Relaxed structures: P-3m1 Co2AlSi2(0001) on Fm-3m Cu(111)

4 cells of Co2AlSi2(0001) on 9 of Cu(111), with [2-1-10] along [10-1]; the film is strained by −2.5% and −2.5% in the plane and +1.6% along its normal. The learned potential PET-MAD placed the film on the substrate, for up to three pairs of terminations. DFT then relaxed up to 6 Å on each side of the interface, with the rest of the substrate held and the rest of the film rigid, and the same atoms of each slab alone.

The interface (12 Al, 24 Co, 54 Cu and 24 Si atoms), relaxed in r2SCAN+rVV10:
114
Lattice="7.5718 0 0 -3.7859 6.5574 0 0 0 38.4" pbc="T T F"
Cu 1.262 0.724 7.008
Cu 3.786 0.724 7.008
Cu 6.31 0.724 7.008
Cu 0.001 2.909 7.008
Cu 2.524 2.909 7.008
Cu 5.048 2.909 7.008
Cu -1.261 5.095 7.008
Cu 1.262 5.095 7.008
Cu 3.786 5.095 7.008
Cu 0 1.452 9.036
Cu 2.524 1.452 9.036
Cu 5.048 1.452 9.036
Cu -1.262 3.638 9.036
Cu 1.262 3.638 9.036
Cu 3.786 3.638 9.036
Cu -2.524 5.824 9.036
Cu 0 5.824 9.036
Cu 2.524 5.824 9.036
Cu 0.005 0.002 11.069
Cu 2.529 0.002 11.069
Cu 5.053 0.002 11.069
Cu -1.257 2.188 11.069
Cu 1.267 2.188 11.069
Cu 3.791 2.188 11.069
Cu -2.519 4.374 11.069
Cu 0.005 4.374 11.069
Cu 2.529 4.374 11.069
Cu 1.277 0.736 13.13
Cu 6.314 0.734 13.14
Cu 3.795 0.751 13.114
Cu 0.011 2.909 13.109
Cu 2.546 2.909 13.117
Cu 5.038 2.905 13.112
Cu -1.257 5.106 13.106
Cu 1.28 5.107 13.111
Cu 3.793 5.095 13.135
Cu -1.299 3.622 15.088
Cu 1.309 3.63 15.11
Cu 0.011 5.883 15.097
Cu 0.013 1.441 15.188
Cu 2.541 1.474 15.241
Cu 5.039 1.467 15.242
Cu 3.785 3.636 15.241
Cu -2.535 5.85 15.177
Cu 2.554 5.846 15.202
Cu -0.013 4.379 16.917
Cu -1.198 2.208 17.21
Cu 1.215 2.221 17.242
Cu -2.477 4.42 17.197
Cu -1.261 6.511 17.213
Cu 1.28 6.506 17.246
Cu 2.48 4.419 17.26
Cu 3.804 2.198 17.467
Cu 0.037 0.01 17.989
Si 2.071 1.168 19.106
Si 5.664 1.158 19.117
Si 3.858 4.276 19.112
Si 0.118 4.387 19.088
Co 0.083 2.173 19.778
Co -1.83 5.491 19.76
Co 2.005 5.497 19.797
Co 3.871 2.202 20.012
Al -1.786 3.308 20.635
Al 0.083 6.55 20.644
Al 0.091 0.015 20.684
Al 1.959 3.304 20.655
Co 1.968 1.1 21.42
Co 5.777 1.103 21.423
Co 0.084 4.387 21.402
Co 3.875 4.401 21.422
Si 0.084 2.191 22.258
Si 3.876 2.201 22.293
Si -1.814 5.484 22.257
Si 1.989 5.487 22.26
Si 1.974 1.107 23.677
Si 5.769 1.108 23.678
Si 0.084 4.389 23.671
Si 3.872 4.394 23.677
Co 0.086 2.203 24.529
Co 3.872 2.203 24.529
Co -1.806 5.481 24.529
Co 1.979 5.481 24.529
Al 0.087 0.016 25.297
Al 3.873 0.016 25.297
Al -1.806 3.295 25.297
Al 1.98 3.295 25.297
Co 1.98 1.109 26.065
Co 5.765 1.109 26.065
Co 0.087 4.388 26.065
Co 3.872 4.388 26.065
Si 0.086 2.203 26.909
Si 3.872 2.203 26.909
Si -1.807 5.482 26.909
Si 1.979 5.482 26.909
Si 1.978 1.113 28.338
Si 5.764 1.113 28.338
Si 0.085 4.392 28.338
Si 3.871 4.392 28.338
Co 0.085 2.206 29.148
Co 3.871 2.206 29.148
Co -1.808 5.485 29.148
Co 1.978 5.485 29.148
Al 0.085 0.02 30.017
Al 3.871 0.02 30.017
Al -1.808 3.299 30.017
Al 1.978 3.299 30.017
Co 1.979 1.113 30.732
Co 5.765 1.113 30.732
Co 0.087 4.391 30.732
Co 3.872 4.391 30.732
Si 0.086 2.206 31.485
Si 3.872 2.206 31.485
Si -1.807 5.485 31.485
Si 1.979 5.485 31.485

The strained slab of P-3m1 Co2AlSi2(0001) alone (12 Al, 24 Co and 24 Si atoms), relaxed in r2SCAN+rVV10:
60
Lattice="7.5718 0 0 -3.7859 6.5574 0 0 0 25.6" pbc="T T F"
Si 1.984 1.115 6.589
Si 5.769 1.114 6.589
Si 0.091 4.393 6.589
Si 3.876 4.393 6.589
Co 0.091 2.207 7.344
Co 3.877 2.207 7.344
Co -1.802 5.486 7.344
Co 1.984 5.486 7.344
Al 0.092 0.021 8.08
Al 3.878 0.021 8.082
Al -1.801 3.3 8.08
Al 1.985 3.3 8.082
Co 1.985 1.113 8.927
Co 5.771 1.114 8.927
Co 0.092 4.392 8.927
Co 3.878 4.392 8.927
Si 0.092 2.206 9.756
Si 3.878 2.206 9.756
Si -1.801 5.485 9.756
Si 1.985 5.485 9.756
Si 1.984 1.114 11.174
Si 5.77 1.113 11.174
Si 0.091 4.392 11.174
Si 3.877 4.392 11.174
Co 0.091 2.206 12.032
Co 3.877 2.206 12.032
Co -1.802 5.485 12.032
Co 1.984 5.485 12.032
Al 0.091 0.02 12.799
Al 3.877 0.02 12.799
Al -1.802 3.299 12.799
Al 1.984 3.299 12.799
Co 1.984 1.113 13.568
Co 5.77 1.113 13.568
Co 0.091 4.392 13.568
Co 3.877 4.392 13.568
Si 0.091 2.207 14.412
Si 3.877 2.207 14.412
Si -1.802 5.486 14.412
Si 1.984 5.486 14.412
Si 1.983 1.117 15.841
Si 5.769 1.117 15.841
Si 0.09 4.396 15.841
Si 3.876 4.396 15.841
Co 0.09 2.21 16.65
Co 3.876 2.21 16.65
Co -1.803 5.489 16.65
Co 1.983 5.489 16.65
Al 0.09 0.024 17.52
Al 3.876 0.024 17.52
Al -1.803 3.303 17.52
Al 1.983 3.303 17.52
Co 1.984 1.117 18.235
Co 5.77 1.117 18.235
Co 0.091 4.395 18.235
Co 3.877 4.395 18.235
Si 0.09 2.21 18.988
Si 3.876 2.21 18.988
Si -1.802 5.489 18.988
Si 1.983 5.489 18.988
